Relaxed surfaces of FePd2 (P-3m1)

Miller indices refer to the conventional cell with roughly a = 2.7 Å, c = 6.6 Å. A slab's termination, or an adsorbate's site, needn't be the most stable one. Unless it was free, the lattice is the bulk crystal's, which may come from another functional.

A (0001) slab (2 Fe and 4 Pd atoms, net moment 7.4 μB), relaxed in RPBE:
6
Lattice="2.7876 0 0 -1.3938 2.4142 0 0 0 25.1512" pbc="T T F"
Pd 1.394 0.805 7.154
Fe 0 0 9.251
Pd 0 1.609 11.369
Pd 1.394 0.805 13.782
Fe 0 0 15.9
Pd 0 1.609 17.997

A (0001) slab with O added as an adsorbate (14 Fe, 1 O and 28 Pd atoms, net moment 52.4 μB), relaxed in RPBE with the first 21 atoms held:
43
Lattice="-1.3938 7.2425 0 -6.9691 2.4142 0 0 0 25.1512" pbc="T T F"
Pd -1.394 0.805 5.904
Pd -5.575 3.219 5.904
Pd -2.788 3.219 5.904
Pd -6.969 5.633 5.904
Pd -4.181 5.633 5.904
Pd -1.394 5.633 5.904
Pd -5.575 8.047 5.904
Fe 0 0 8.001
Fe -4.181 2.414 8.001
Fe -1.394 2.414 8.001
Fe -5.575 4.828 8.001
Fe -2.788 4.828 8.001
Fe -6.969 7.243 8.001
Fe -4.181 7.243 8.001
Pd -2.788 1.609 10.119
Pd -6.969 4.024 10.119
Pd -4.181 4.024 10.119
Pd -1.394 4.024 10.119
Pd -5.575 6.438 10.119
Pd -2.788 6.438 10.119
Pd -6.969 8.852 10.119
Pd -1.395 0.803 12.541
Pd -5.574 3.218 12.541
Pd -2.79 3.216 12.535
Pd -6.97 5.635 12.541
Pd -4.183 5.636 12.535
Pd -1.391 5.632 12.535
Pd -5.575 8.047 12.549
Fe -2.788 4.828 14.649
Fe -4.183 2.416 14.673
Fe -1.409 2.409 14.653
Fe -5.573 4.844 14.653
Fe -6.97 7.24 14.673
Fe -4.179 7.243 14.673
Fe -8.351 9.646 14.653
Pd -6.969 4.023 16.71
Pd -4.19 4.047 16.739
Pd -1.411 4.004 16.739
Pd -2.763 6.432 16.739
Pd -2.79 1.618 16.827
Pd -5.567 6.434 16.827
Pd -6.976 8.845 16.827
O -5.576 8.047 18.148

A (0001) slab with O added as an adsorbate (14 Fe, 1 O and 28 Pd atoms, net moment 52.7 μB), relaxed in RPBE with the first 21 atoms held:
43
Lattice="-1.3938 7.2425 0 -6.9691 2.4142 0 0 0 25.1512" pbc="T T F"
Pd -1.394 0.805 5.904
Pd -5.575 3.219 5.904
Pd -2.788 3.219 5.904
Pd -6.969 5.633 5.904
Pd -4.181 5.633 5.904
Pd -1.394 5.633 5.904
Pd -5.575 8.047 5.904
Fe 0 0 8.001
Fe -4.181 2.414 8.001
Fe -1.394 2.414 8.001
Fe -5.575 4.828 8.001
Fe -2.788 4.828 8.001
Fe -6.969 7.243 8.001
Fe -4.181 7.243 8.001
Pd -2.788 1.609 10.119
Pd -6.969 4.024 10.119
Pd -4.181 4.024 10.119
Pd -1.394 4.024 10.119
Pd -5.575 6.438 10.119
Pd -2.788 6.438 10.119
Pd -6.969 8.852 10.119
Pd -1.394 0.802 12.528
Pd -5.577 3.22 12.528
Pd -6.974 5.639 12.524
Pd -4.184 5.626 12.524
Pd -1.392 5.634 12.528
Pd -5.568 8.048 12.524
Pd -2.788 3.219 12.559
Fe 0 0 14.653
Fe -4.228 2.379 14.65
Fe -1.34 2.392 14.65
Fe -5.634 4.833 14.653
Fe -2.795 4.886 14.65
Fe -4.156 7.19 14.653
Fe -6.936 7.291 14.653
Pd -2.8 1.61 16.704
Pd -4.175 4.034 16.704
Pd -1.388 4.012 16.704
Pd -5.575 6.438 16.723
Pd -6.976 4.056 16.838
Pd -2.812 6.415 16.838
Pd -6.937 8.842 16.838
O 0 0 18.105

A (0001) slab (14 Fe and 28 Pd atoms, net moment 53.2 μB), relaxed in RPBE with the first 21 atoms held:
42
Lattice="-1.3938 7.2425 0 -6.9691 2.4142 0 0 0 25.1512" pbc="T T F"
Pd -1.394 0.805 5.904
Pd -5.575 3.219 5.904
Pd -2.788 3.219 5.904
Pd -6.969 5.633 5.904
Pd -4.181 5.633 5.904
Pd -1.394 5.633 5.904
Pd -5.575 8.047 5.904
Fe 0 0 8.001
Fe -4.181 2.414 8.001
Fe -1.394 2.414 8.001
Fe -5.575 4.828 8.001
Fe -2.788 4.828 8.001
Fe -6.969 7.243 8.001
Fe -4.181 7.243 8.001
Pd -2.788 1.609 10.119
Pd -6.969 4.024 10.119
Pd -4.181 4.024 10.119
Pd -1.394 4.024 10.119
Pd -5.575 6.438 10.119
Pd -2.788 6.438 10.119
Pd -6.969 8.852 10.119
Pd -1.394 0.805 12.524
Pd -5.576 3.219 12.524
Pd -2.788 3.219 12.524
Pd -6.969 5.633 12.524
Pd -4.182 5.633 12.524
Pd -1.394 5.633 12.524
Pd -5.575 8.047 12.523
Fe -4.181 2.413 14.646
Fe -1.395 2.414 14.647
Fe -5.574 4.829 14.647
Fe -2.788 4.828 14.648
Fe -6.969 7.243 14.646
Fe -4.183 7.242 14.646
Fe -1.393 7.241 14.647
Pd -2.788 1.609 16.745
Pd -6.969 4.023 16.747
Pd -4.182 4.023 16.747
Pd -1.394 4.024 16.747
Pd -5.576 6.437 16.745
Pd -2.788 6.437 16.747
Pd -6.969 8.852 16.745
